Relaxed structures: Cmcm ZrSi(010) on Fm-3m HoAs(100)

5 cells of ZrSi(010) on 4 of HoAs(100), with [201] along [011]; the film is strained by −2.8% and −3.1% in the plane and +1.2% along its normal. The learned potential PET-MAD placed the film on the substrate, for up to three pairs of terminations. DFT then relaxed up to 6 Å on each side of the interface, with the rest of the substrate held and the rest of the film rigid, and the same atoms of each slab alone.

The interface (16 As, 16 Ho, 30 Si and 30 Zr atoms), relaxed in r2SCAN+rVV10:
92
Lattice="8.1507 0 0 0 8.1507 0 0 0 38.4" pbc="T T F"
As 4.074 0.005 6.939
As 8.15 0.005 6.939
As 4.074 4.081 6.939
As 8.15 4.081 6.939
Ho 2.035 2.044 7.082
Ho 6.11 2.044 7.082
Ho 2.035 6.12 7.082
Ho 6.11 6.12 7.082
Ho -0.001 0.004 9.885
Ho 4.075 0.004 9.885
As 2.035 2.042 9.914
As 6.111 2.042 9.914
Ho -0.001 4.079 9.885
Ho 4.075 4.079 9.885
As 2.035 6.117 9.914
As 6.111 6.117 9.914
As 4.074 0.003 12.749
As 8.15 0.003 12.723
Ho 2.044 2.043 12.773
Ho 6.109 2.047 12.773
As 4.074 4.079 12.826
As 8.15 4.079 12.751
Ho 2.04 6.11 12.774
Ho 6.105 6.114 12.773
Ho 0 0.003 15.545
Ho 4.075 0.002 15.564
Ho 0 4.077 15.562
As 6.101 1.976 15.689
As 1.974 2.054 15.702
As 6.176 6.101 15.703
As 2.049 6.18 15.69
Ho 4.075 4.077 15.775
Si 3.267 1.726 17.924
Si 6.431 3.267 17.935
Si 1.722 4.886 17.935
Si 4.886 6.426 17.922
Si 0.001 0.001 18.3
Zr 5.685 0.81 18.616
Zr 0.815 2.47 18.613
Zr 7.338 5.683 18.615
Zr 2.468 7.342 18.615
Zr 4.076 4.076 18.941
Zr 3.255 1.637 20.792
Zr 6.519 3.249 20.798
Zr 1.634 4.903 20.798
Zr 4.899 6.515 20.791
Zr 0.001 0.001 20.886
Si 5.694 0.812 21.459
Si 0.82 2.459 21.456
Si 7.333 5.693 21.456
Si 2.46 7.34 21.459
Si 4.077 4.076 21.57
Si 1.631 0.815 23.049
Si 4.891 2.446 23.049
Si 0.001 4.076 23.049
Si 3.261 5.706 23.049
Si 6.522 7.336 23.049
Zr 4.077 0.001 23.759
Zr 7.337 1.631 23.759
Zr 2.447 3.261 23.759
Zr 5.707 4.891 23.759
Zr 0.817 6.521 23.759
Zr 1.631 0.816 25.821
Zr 4.891 2.446 25.821
Zr 0 4.076 25.821
Zr 3.261 5.706 25.821
Zr 6.521 7.336 25.821
Si 4.076 0 26.531
Si 7.336 1.63 26.531
Si 2.446 3.26 26.531
Si 5.706 4.891 26.531
Si 0.816 6.521 26.531
Si 0.001 0.001 28.083
Si 3.262 1.631 28.083
Si 6.522 3.261 28.083
Si 1.632 4.891 28.083
Si 4.892 6.521 28.083
Zr 5.708 0.814 28.736
Zr 0.818 2.444 28.736
Zr 4.078 4.074 28.736
Zr 7.338 5.705 28.736
Zr 2.448 7.335 28.736
Zr 3.261 1.626 30.889
Zr 6.521 3.256 30.889
Zr 1.631 4.887 30.889
Zr 4.891 6.517 30.889
Zr 0.001 8.147 30.889
Si 5.705 0.811 31.47
Si 0.815 2.442 31.47
Si 4.075 4.072 31.47
Si 7.335 5.702 31.47
Si 2.445 7.332 31.47

The strained slab of Cmcm ZrSi(010) alone (30 Si and 30 Zr atoms), relaxed in r2SCAN+rVV10:
60
Lattice="8.1507 0 0 0 8.1507 0 0 0 26.88" pbc="T T F"
Si 3.263 1.626 6.734
Si 6.523 3.256 6.734
Si 1.633 4.886 6.734
Si 4.893 6.516 6.734
Si 0.003 8.147 6.734
Zr 5.709 0.811 7.311
Zr 0.818 2.441 7.311
Zr 4.078 4.071 7.311
Zr 7.339 5.702 7.311
Zr 2.448 7.332 7.311
Zr 3.264 1.627 9.483
Zr 6.524 3.257 9.483
Zr 1.634 4.887 9.483
Zr 4.894 6.518 9.483
Zr 0.004 8.148 9.483
Si 5.709 0.812 10.126
Si 0.819 2.442 10.126
Si 4.079 4.072 10.126
Si 7.339 5.703 10.126
Si 2.449 7.333 10.126
Si 1.633 0.812 11.699
Si 4.894 2.442 11.699
Si 0.003 4.073 11.699
Si 3.264 5.703 11.699
Si 6.524 7.333 11.699
Zr 7.34 1.628 12.41
Zr 2.449 3.258 12.41
Zr 5.709 4.888 12.41
Zr 0.819 6.518 12.41
Zr 4.079 8.148 12.41
Zr 1.633 0.813 14.471
Zr 4.893 2.443 14.471
Zr 0.003 4.073 14.471
Zr 3.263 5.703 14.471
Zr 6.523 7.333 14.471
Si 7.339 1.627 15.181
Si 2.448 3.257 15.181
Si 5.708 4.888 15.181
Si 0.818 6.518 15.181
Si 4.078 8.148 15.181
Si 3.264 1.628 16.734
Si 6.524 3.258 16.734
Si 1.634 4.888 16.734
Si 4.894 6.518 16.734
Si 0.004 8.148 16.734
Zr 5.71 0.811 17.387
Zr 0.82 2.441 17.387
Zr 4.08 4.071 17.387
Zr 7.34 5.702 17.387
Zr 2.45 7.332 17.387
Zr 3.263 1.623 19.539
Zr 6.524 3.253 19.539
Zr 1.633 4.884 19.539
Zr 4.893 6.514 19.539
Zr 0.003 8.144 19.539
Si 5.707 0.808 20.12
Si 0.817 2.439 20.12
Si 4.077 4.069 20.12
Si 7.338 5.699 20.12
Si 2.447 7.329 20.12
